Relaxed point defects in GaIn4Na5Mg10Te20 (P21)

Each is one defect in a periodic cell, named by the atoms that it adds and removes. Nearby atoms may have rearranged, and its site needn't be the most stable one. Unless it was free, the lattice is the bulk crystal's, which may come from another functional.

Mg in place of one Ga atom (Ga7In32Mg81Na40Te160, charge -1), relaxed in r2SCAN+rVV10:
320
Lattice="2.6814 15.0461 -18.208 -2.6814 15.0461 18.208 20.5352 15.0461 -0.0066" pbc="T T T"
Te 16.042 25.369 -16.989
Mg 3.786 15.047 -15.763
Te 21.692 29.135 -15.782
Te 3.63 17.833 -15.713
Mg 9.079 18.788 -15.158
Te 8.88 21.589 -15.062
Na 11.735 22.54 -14.852
Na 17.112 26.291 -14.319
Te 19.957 25.36 -13.973
Mg 19.823 30.098 -13.935
Te 4.947 14.067 -13.413
Mg 4.735 18.79 -13.356
Te 7.294 17.655 -13.323
Ga 7.37 15.023 -13.15
Ga 7.367 22.551 -13.151
In 12.815 18.812 -12.377
In 12.824 26.348 -12.345
Te 12.885 21.611 -12.232
Mg 15.503 22.577 -12.135
Mg 15.509 30.101 -12.135
Te 15.407 25.369 -12.01
Mg 20.883 33.867 -11.552
Mg 20.879 26.343 -11.542
Te 20.756 29.13 -11.502
Na 3.069 15.027 -11.257
Te 3.037 10.539 -11.241
Te 3.036 18.064 -11.243
Te 8.344 14.298 -10.805
Te 8.348 21.838 -10.807
Na 8.366 18.805 -10.748
Te 11.161 17.833 -10.372
Mg 11.043 22.575 -10.365
Te 11.226 25.366 -10.29
Te 16.552 21.588 -9.774
Te 16.553 29.128 -9.748
Te 19.079 25.383 -9.644
Mg 16.458 26.338 -9.612
Te 19.085 32.913 -9.64
In 19.127 22.584 -9.455
In 19.138 30.118 -9.465
In 4.079 11.311 -8.758
In 4.077 18.833 -8.761
Te 4.125 14.105 -8.591
Mg 6.752 15.053 -8.598
Te 4.127 21.627 -8.592
Mg 6.754 22.576 -8.594
Te 6.659 17.84 -8.466
Te 6.66 25.365 -8.466
Mg 12.181 18.778 -7.949
Te 11.973 21.585 -7.947
Mg 12.184 26.334 -7.855
Te 11.986 29.123 -7.934
Te 14.8 18.054 -7.571
Na 14.812 22.519 -7.482
Na 14.802 30.09 -7.497
Te 14.865 25.588 -7.41
Te 14.865 33.125 -7.416
Te 20.16 21.847 -6.963
Na 20.157 26.317 -6.994
Te 20.18 29.356 -6.979
Na 20.146 33.832 -6.979
Te 20.178 36.871 -6.979
Mg 2.314 7.531 -6.678
Te 2.466 10.322 -6.72
Mg 2.334 15.06 -6.674
Te 2.459 17.846 -6.722
Mg 2.334 22.577 -6.676
Te 2.467 25.36 -6.721
Te 7.812 14.086 -6.212
Te 7.808 21.604 -6.206
Te 7.807 29.128 -6.21
Mg 7.708 11.304 -6.08
Mg 7.721 18.816 -6.083
Mg 7.712 26.338 -6.082
Te 10.335 17.867 -6.034
Te 10.323 25.376 -6.013
In 10.401 15.076 -5.872
In 10.404 22.573 -5.876
In 10.392 30.113 -5.88
Mg 15.825 18.791 -5.099
Ga 15.844 26.328 -5.065
Ga 15.843 33.845 -5.07
Te 15.915 21.551 -4.9
Mg 18.427 22.618 -4.863
Te 15.905 28.969 -4.928
Mg 18.468 30.08 -4.875
Te 15.91 36.475 -4.913
Mg 18.472 37.61 -4.875
Te 18.357 17.76 -4.804
Te 18.286 25.426 -4.815
Te 18.265 32.884 -4.818
Te 3.274 6.557 -4.255
Mg 3.379 11.29 -4.283
Mg 3.389 18.812 -4.29
Mg 3.387 26.337 -4.29
Te 3.27 14.079 -4.244
Te 3.27 21.597 -4.246
Na 6.105 7.5 -3.898
Te 6.062 10.535 -3.928
Na 6.115 15.019 -3.901
Te 6.065 18.054 -3.93
Na 6.116 22.534 -3.9
Te 6.066 25.572 -3.928
Na 6.109 30.063 -3.9
Na 11.482 11.236 -3.378
Te 11.406 14.249 -3.389
Na 11.504 18.782 -3.398
Te 11.452 21.835 -3.386
Na 11.457 26.314 -3.395
Te 11.432 29.35 -3.389
Na 11.474 33.828 -3.394
Te 14.328 32.881 -3.166
Te 14.265 17.758 -3.083
Mg 14.165 22.613 -3.098
Te 14.314 25.421 -3.145
Mg 14.132 30.078 -3.077
Mg 14.101 15.033 -3.02
Mg 19.461 18.761 -2.518
Te 19.582 21.574 -2.538
Mg 19.431 26.344 -2.455
Te 19.573 29.134 -2.503
Mg 19.427 33.855 -2.468
Te 19.575 36.643 -2.51
Mg 19.431 41.363 -2.461
Te 1.518 10.323 -2.441
Te 1.519 17.853 -2.445
Te 1.526 25.365 -2.443
In 1.615 7.525 -2.237
In 1.629 15.063 -2.223
In 1.631 22.579 -2.223
In 7.092 11.3 -1.434
In 7.099 18.816 -1.436
In 7.096 26.338 -1.434
In 7.092 33.863 -1.444
Te 7.163 6.564 -1.227
Te 9.676 10.306 -1.155
Te 7.16 14.091 -1.222
Mg 9.793 15.047 -1.242
Te 9.685 17.835 -1.168
Te 7.166 21.61 -1.225
Mg 9.801 22.562 -1.244
Te 9.682 25.354 -1.156
Te 7.164 29.132 -1.226
Mg 9.789 30.093 -1.235
Te 9.68 32.879 -1.173
Mg 15.126 18.765 -0.695
Mg 15.19 26.342 -0.671
Mg 15.188 33.854 -0.689
Te 15.053 14.048 -0.585
Te 15.025 21.58 -0.641
Te 15.05 29.132 -0.626
Te 15.042 36.642 -0.63
Te 17.845 18.073 -0.297
Te 17.855 25.545 -0.274
Te 17.856 33.087 -0.275
Te 17.856 40.59 -0.27
Na 17.881 15.045 -0.215
Na 17.872 22.487 -0.235
Na 17.878 30.053 -0.193
Na 17.874 37.565 -0.197
Na 2.668 3.735 0.216
Na 2.655 11.247 0.185
Na 2.661 18.77 0.186
Na 2.662 26.29 0.188
Te 2.68 6.765 0.254
Te 2.677 14.281 0.262
Te 2.68 21.8 0.263
Te 2.686 29.315 0.265
Te 5.486 10.31 0.615
Te 5.485 17.833 0.614
Te 5.487 25.352 0.617
Te 5.489 32.872 0.605
Mg 5.342 7.52 0.669
Mg 5.345 15.045 0.672
Mg 5.35 22.563 0.669
Mg 5.345 30.083 0.675
Te 10.843 14.07 1.141
Te 10.843 21.594 1.144
Te 10.855 29.114 1.136
Te 10.851 36.637 1.135
Mg 10.739 11.287 1.218
Mg 10.741 18.805 1.215
Te 13.37 25.368 1.217
Mg 10.75 26.326 1.218
Te 13.362 32.893 1.194
Mg 10.738 33.852 1.204
Te 13.358 17.853 1.293
In 13.431 15.061 1.434
In 13.441 22.569 1.406
In 13.441 30.103 1.427
In 13.436 37.626 1.423
In 18.892 18.819 2.181
In 18.904 26.332 2.206
In 18.909 33.862 2.211
In 18.905 41.391 2.206
Mg 1.101 7.519 2.442
Te 19.013 21.613 2.425
Te 19.015 29.124 2.432
Te 19.015 36.653 2.434
Te 0.963 10.31 2.492
Mg 1.103 15.042 2.453
Te 0.965 17.832 2.489
Mg 1.105 22.567 2.453
Te 0.96 25.355 2.494
Mg 6.404 11.264 3.061
Te 6.199 14.065 3.148
Mg 6.397 18.786 3.062
Te 6.201 21.586 3.15
Mg 6.409 26.307 3.062
Te 6.207 29.106 3.151
Te 9.086 33.101 3.337
Te 9.099 10.53 3.372
Na 9.05 15.023 3.361
Te 9.09 18.058 3.371
Na 9.054 22.538 3.361
Te 9.105 25.571 3.369
Na 9.06 30.067 3.355
Na 14.454 33.832 3.838
Te 14.464 14.282 3.927
Na 14.44 18.779 3.92
Te 14.463 21.817 3.915
Na 14.428 26.281 3.888
Te 14.47 29.321 3.914
Te 14.468 36.864 3.915
Te 17.28 17.836 4.232
Te 17.274 25.358 4.239
Te 17.277 32.877 4.234
Mg 17.144 22.57 4.266
Mg 17.146 30.089 4.276
Mg 17.148 37.618 4.283
Te 2.265 6.544 4.793
Te 2.267 14.068 4.801
Te 2.269 21.59 4.801
Te 4.621 10.14 4.901
Mg 2.058 11.267 4.859
Te 4.618 17.661 4.906
Mg 2.055 18.789 4.862
Te 4.623 25.183 4.903
Mg 2.059 26.314 4.86
Ga 4.689 15.028 5.06
Ga 4.691 22.551 5.06
In 10.139 18.827 5.857
In 10.144 26.344 5.861
Te 10.207 14.1 5.983
Te 10.208 21.623 5.985
Te 10.206 29.139 5.978
Mg 12.829 22.58 6.067
Mg 12.825 30.102 6.069
Te 12.725 32.888 6.084
Te 12.719 17.843 6.208
Te 12.728 25.366 6.203
Te 18.072 21.606 6.704
Mg 18.201 26.352 6.663
Te 18.067 29.132 6.709
Mg 18.191 33.864 6.673
Te 18.074 36.65 6.711
Na 0.386 7.501 6.95
Te 0.354 10.539 6.965
Na 0.381 15.022 6.957
Te 0.352 18.061 6.964
Na 0.383 22.544 6.957
Te 5.672 14.309 7.405
Te 5.671 21.833 7.407
Na 5.721 11.271 7.479
Na 5.719 18.797 7.479
Na 5.727 26.312 7.479
Mg 8.361 15.057 7.843
Mg 8.361 22.58 7.845
Mg 8.358 30.094 7.84
Te 8.545 17.844 7.918
Te 8.55 25.363 7.923
Te 13.871 21.609 8.458
Te 13.869 29.132 8.457
Mg 13.715 33.827 8.526
Mg 13.782 18.824 8.588
Te 16.401 25.388 8.567
Mg 13.778 26.353 8.595
Te 16.377 32.917 8.558
In 16.459 22.597 8.743
In 16.454 30.13 8.755
In 1.395 11.313 9.448
In 1.387 18.831 9.452
Te 1.447 14.105 9.619
Mg 4.068 15.057 9.608
Te 1.444 21.627 9.62
Mg 4.064 22.58 9.61
Te 3.977 17.843 9.738
Te 3.983 25.366 9.743
Mg 9.498 18.823 10.347
Te 9.313 21.606 10.277
Te 9.311 29.129 10.276
Mg 9.504 26.352 10.354
Na 12.135 22.57 10.72
Na 12.143 30.108 10.749
Te 12.186 25.599 10.803
Na 17.465 26.282 11.234
Te 17.509 29.297 11.208
Na 17.425 33.842 11.246
Mg -0.363 15.059 11.528
Te -0.24 17.847 11.481
Te 5.127 21.608 11.999
Mg 5.027 18.821 12.12
Te 7.645 17.864 12.195
Te 7.645 25.386 12.201
In 7.711 22.594 12.329
Ga 13.164 26.349 13.148
Te 13.242 28.956 13.339
Mg 15.84 30.083 13.347
Te 15.58 25.356 13.397
Mg 0.698 18.812 13.914
Te 0.588 14.074 13.952
Te 3.385 18.054 14.268
Te 8.75 21.819 14.818
Mg 11.446 22.561 15.133
Te 11.656 25.352 15.051
Te 16.917 29.09 15.723
Te -1.1 17.846 15.814
In -1.042 15.058 15.986
Mg 7.107 22.568 16.972
Mg 12.506 26.319 17.535

Mg in place of one In atom (Ga8In31Mg81Na40Te160, charge -1), relaxed in r2SCAN+rVV10:
320
Lattice="2.6814 15.0461 -18.208 -2.6814 15.0461 18.208 20.5352 15.0461 -0.0066" pbc="T T T"
Te 16.051 25.365 -16.997
Mg 3.783 15.037 -15.758
Te 21.695 29.124 -15.783
Te 3.646 17.83 -15.718
Mg 9.095 18.788 -15.147
Te 8.891 21.587 -15.06
Na 11.75 22.539 -14.855
Na 17.113 26.288 -14.325
Te 19.948 25.377 -13.964
Mg 19.834 30.089 -13.938
Te 4.953 14.071 -13.407
Mg 4.746 18.79 -13.351
Te 7.31 17.663 -13.306
Ga 7.376 22.553 -13.151
Ga 7.375 15.029 -13.15
In 12.834 18.828 -12.35
In 12.828 26.349 -12.348
Te 12.894 21.625 -12.225
Mg 15.522 22.575 -12.149
Mg 15.508 30.104 -12.139
Te 15.411 25.368 -12.01
Mg 20.885 26.342 -11.544
Te 20.756 29.131 -11.499
Mg 20.885 33.865 -11.547
Na 3.069 15.024 -11.253
Te 3.039 10.528 -11.244
Te 3.04 18.063 -11.246
Te 8.356 14.309 -10.802
Te 8.356 21.832 -10.803
Na 8.406 18.795 -10.729
Mg 11.046 22.58 -10.368
Te 11.23 17.846 -10.293
Te 11.229 25.367 -10.289
Te 16.549 21.607 -9.751
Te 16.556 29.128 -9.755
Te 19.087 25.382 -9.634
Mg 16.468 26.339 -9.619
Te 19.085 32.91 -9.641
In 19.145 22.582 -9.477
In 19.143 30.116 -9.458
In 4.076 11.303 -8.763
In 4.077 18.832 -8.759
Te 4.128 14.098 -8.59
Mg 6.75 15.053 -8.599
Te 4.127 21.626 -8.592
Mg 6.751 22.579 -8.6
Te 6.663 17.841 -8.467
Te 6.66 25.365 -8.466
Mg 12.176 18.817 -7.857
Te 11.99 21.603 -7.93
Mg 12.178 26.342 -7.856
Te 11.991 29.128 -7.93
Na 14.818 22.551 -7.489
Na 14.818 30.08 -7.489
Te 14.862 18.068 -7.418
Te 14.863 25.589 -7.415
Te 14.858 33.116 -7.426
Te 20.175 21.824 -6.979
Na 20.146 26.299 -6.974
Te 20.178 29.34 -6.975
Na 20.15 33.832 -6.981
Te 20.179 36.871 -6.982
Mg 2.328 7.53 -6.682
Te 2.463 10.317 -6.719
Mg 2.332 15.053 -6.674
Te 2.463 17.84 -6.723
Mg 2.333 22.579 -6.672
Te 2.464 25.366 -6.725
Te 7.801 14.084 -6.203
Te 7.802 21.608 -6.204
Te 7.803 29.131 -6.209
Mg 7.704 11.295 -6.081
Mg 7.703 18.819 -6.079
Mg 7.704 26.344 -6.081
Te 10.323 17.86 -6.001
Te 10.325 25.384 -6
In 10.388 15.063 -5.876
In 10.389 22.587 -5.876
In 10.39 30.111 -5.874
Ga 15.84 18.789 -5.071
Ga 15.842 26.314 -5.067
Ga 15.838 33.824 -5.07
Te 15.91 21.422 -4.909
Mg 18.475 22.552 -4.875
Te 15.908 28.944 -4.913
Mg 18.472 30.079 -4.863
Te 15.907 36.46 -4.916
Mg 18.471 37.59 -4.867
Te 18.261 17.828 -4.815
Te 18.263 25.352 -4.812
Te 18.262 32.875 -4.85
Mg 3.379 11.293 -4.287
Mg 3.371 18.811 -4.279
Mg 3.376 26.333 -4.286
Te 3.26 6.55 -4.249
Te 3.253 14.075 -4.245
Te 3.262 21.597 -4.247
Na 6.097 7.497 -3.899
Te 6.06 10.533 -3.927
Na 6.09 15.022 -3.896
Te 6.059 18.056 -3.93
Na 6.093 22.545 -3.895
Te 6.061 25.581 -3.928
Na 6.097 30.068 -3.899
Na 11.48 11.25 -3.377
Te 11.429 14.291 -3.386
Na 11.477 18.773 -3.377
Te 11.429 21.813 -3.386
Na 11.481 26.298 -3.377
Te 11.431 29.335 -3.386
Na 11.469 33.826 -3.383
Te 14.33 17.824 -3.161
Te 14.332 25.348 -3.157
Te 14.305 32.872 -3.179
Mg 14.128 15.022 -3.072
Mg 14.126 22.55 -3.072
Mg 14.132 30.076 -3.064
Te 1.497 17.853 -2.453
Mg 19.425 18.802 -2.468
Te 19.572 21.589 -2.506
Mg 19.418 26.334 -2.459
Te 19.568 29.117 -2.497
Te 19.572 36.624 -2.519
Mg 19.419 41.358 -2.459
Te 1.511 10.323 -2.445
Te 1.512 25.364 -2.448
Mg 19.369 33.818 -2.446
In 1.625 7.535 -2.225
In 1.621 15.07 -2.214
In 1.618 22.567 -2.214
In 7.092 11.297 -1.433
In 7.084 18.819 -1.432
In 7.093 26.342 -1.432
In 7.095 33.863 -1.435
Te 7.164 6.565 -1.229
Te 9.678 10.307 -1.156
Te 7.163 14.089 -1.227
Mg 9.786 15.046 -1.233
Te 9.675 17.832 -1.158
Te 7.161 21.613 -1.227
Mg 9.785 22.568 -1.232
Te 9.682 25.355 -1.154
Te 7.165 29.136 -1.229
Mg 9.794 30.09 -1.23
Te 9.681 32.877 -1.153
Mg 15.186 18.804 -0.684
Mg 15.196 26.337 -0.681
Mg 15.243 33.82 -0.703
Te 15.046 14.062 -0.627
Te 15.044 21.593 -0.627
Te 15.057 29.121 -0.62
Te 15.046 36.629 -0.633
Te 17.854 18.035 -0.273
Te 17.856 25.549 -0.268
Te 17.861 33.129 -0.263
Te 17.855 40.575 -0.269
Na 17.874 15 -0.199
Na 17.875 22.524 -0.197
Na 17.886 30.132 -0.186
Na 17.907 37.502 -0.149
Na 2.661 3.721 0.184
Na 2.649 11.245 0.188
Na 2.607 18.758 0.221
Na 2.659 26.293 0.178
Te 2.68 6.753 0.258
Te 2.679 14.261 0.252
Te 2.667 21.809 0.271
Te 2.682 29.329 0.258
Te 5.484 10.306 0.615
Te 5.469 17.836 0.608
Te 5.489 25.356 0.617
Te 5.489 32.879 0.617
Mg 5.348 7.517 0.671
Mg 5.333 15.045 0.669
Mg 5.331 22.56 0.672
Mg 5.35 30.088 0.672
Te 10.854 14.066 1.137
Te 10.855 21.591 1.139
Te 10.866 29.117 1.136
Te 10.861 36.637 1.14
Mg 10.751 11.277 1.217
Te 13.371 17.845 1.213
Mg 10.745 18.805 1.214
Te 13.372 25.375 1.214
Mg 10.747 26.336 1.219
Te 13.381 32.906 1.205
Mg 10.761 33.851 1.219
In 13.441 15.05 1.422
In 13.439 22.584 1.423
In 13.453 30.12 1.43
In 13.457 37.612 1.425
In 18.909 18.816 2.21
In 18.909 26.366 2.209
Mg 18.91 33.868 2.207
In 18.91 41.368 2.212
Mg 1.12 15.098 2.449
Te 19.018 21.604 2.432
Te 19.023 29.136 2.443
Mg 1.108 7.523 2.451
Te 0.958 10.303 2.493
Te 0.927 17.822 2.483
Mg 1.046 22.576 2.456
Te 0.977 25.379 2.489
Te 19.031 36.628 2.463
Mg 6.408 11.268 3.058
Te 6.209 14.064 3.142
Mg 6.399 18.785 3.055
Te 6.212 21.588 3.144
Mg 6.405 26.309 3.065
Te 6.211 29.112 3.15
Te 9.105 10.53 3.37
Na 9.059 15.021 3.356
Te 9.105 18.056 3.365
Na 9.058 22.545 3.357
Te 9.105 25.58 3.371
Na 9.071 30.066 3.35
Te 9.107 33.101 3.369
Te 14.468 14.286 3.917
Na 14.435 18.771 3.885
Te 14.468 21.808 3.916
Na 14.444 26.298 3.885
Te 14.469 29.319 3.915
Na 14.492 33.815 3.887
Te 14.489 36.869 3.919
Te 17.274 17.832 4.234
Te 17.28 25.351 4.231
Te 17.289 32.877 4.198
Mg 17.201 37.624 4.238
Mg 17.149 22.574 4.274
Mg 17.146 30.152 4.283
Te 2.274 6.543 4.798
Te 2.28 14.064 4.793
Mg 2.06 18.757 4.781
Te 2.277 21.578 4.777
Te 4.628 10.137 4.902
Mg 2.064 11.274 4.852
Te 4.653 17.662 4.922
Te 4.628 25.182 4.904
Mg 2.065 26.313 4.859
Ga 4.678 22.542 5.048
Ga 4.694 15.033 5.054
In 10.142 18.826 5.857
In 10.147 26.355 5.86
Te 10.207 14.101 5.984
Te 10.207 21.623 5.984
Te 10.211 29.151 5.984
Mg 12.825 22.582 6.067
Mg 12.837 30.107 6.058
Te 12.729 17.846 6.193
Te 12.731 25.369 6.193
Te 12.735 32.896 6.185
Mg 18.162 33.829 6.6
Te 18.074 21.602 6.705
Mg 18.202 26.348 6.657
Te 18.074 29.122 6.708
Te 18.064 36.633 6.701
Na 0.388 7.504 6.95
Na 0.387 15.054 6.933
Te 0.353 18.085 6.936
Na 0.384 22.517 6.931
Te 0.358 10.538 6.959
Te 5.675 14.305 7.404
Te 5.673 21.836 7.4
Na 5.721 11.273 7.479
Na 5.719 18.8 7.486
Na 5.721 26.316 7.477
Mg 8.356 15.057 7.843
Mg 8.355 22.58 7.842
Mg 8.363 30.106 7.842
Te 8.546 17.843 7.916
Te 8.549 25.368 7.918
Te 13.875 21.605 8.449
Te 13.873 29.129 8.45
Mg 13.78 18.818 8.587
Te 16.405 25.388 8.57
Mg 13.783 26.346 8.586
Te 16.406 32.915 8.594
Mg 13.788 33.864 8.581
In 16.46 22.597 8.745
In 16.461 30.126 8.737
In 1.393 11.315 9.442
In 1.382 18.831 9.416
Te 1.442 14.108 9.61
Mg 4.069 15.058 9.601
Te 1.445 21.628 9.617
Mg 4.066 22.574 9.601
Te 3.971 17.842 9.742
Te 3.982 25.363 9.743
Mg 9.494 18.818 10.348
Te 9.307 21.605 10.276
Te 9.309 29.127 10.278
Mg 9.495 26.34 10.352
Na 12.136 22.55 10.719
Na 12.14 30.075 10.717
Te 12.181 25.589 10.79
Na 17.465 26.305 11.234
Te 17.495 29.343 11.225
Na 17.467 33.83 11.237
Mg -0.354 15.062 11.525
Te -0.218 17.845 11.479
Te 5.12 21.608 12
Mg 5.019 18.818 12.12
Te 7.639 17.861 12.201
Te 7.642 25.383 12.208
In 7.706 22.584 12.332
Ga 13.16 26.308 13.14
Te 13.229 28.943 13.297
Mg 15.795 30.07 13.332
Te 15.581 25.349 13.389
Mg 0.697 18.809 13.911
Te 0.579 14.075 13.954
Te 3.379 18.056 14.28
Te 8.748 21.817 14.82
Te 11.647 25.345 15.047
Mg 11.452 22.54 15.142
Te 16.889 29.106 15.701
Te -1.166 17.843 15.763
In -1.058 15.051 15.981
Mg 7.113 22.564 16.98
Mg 12.514 26.312 17.528
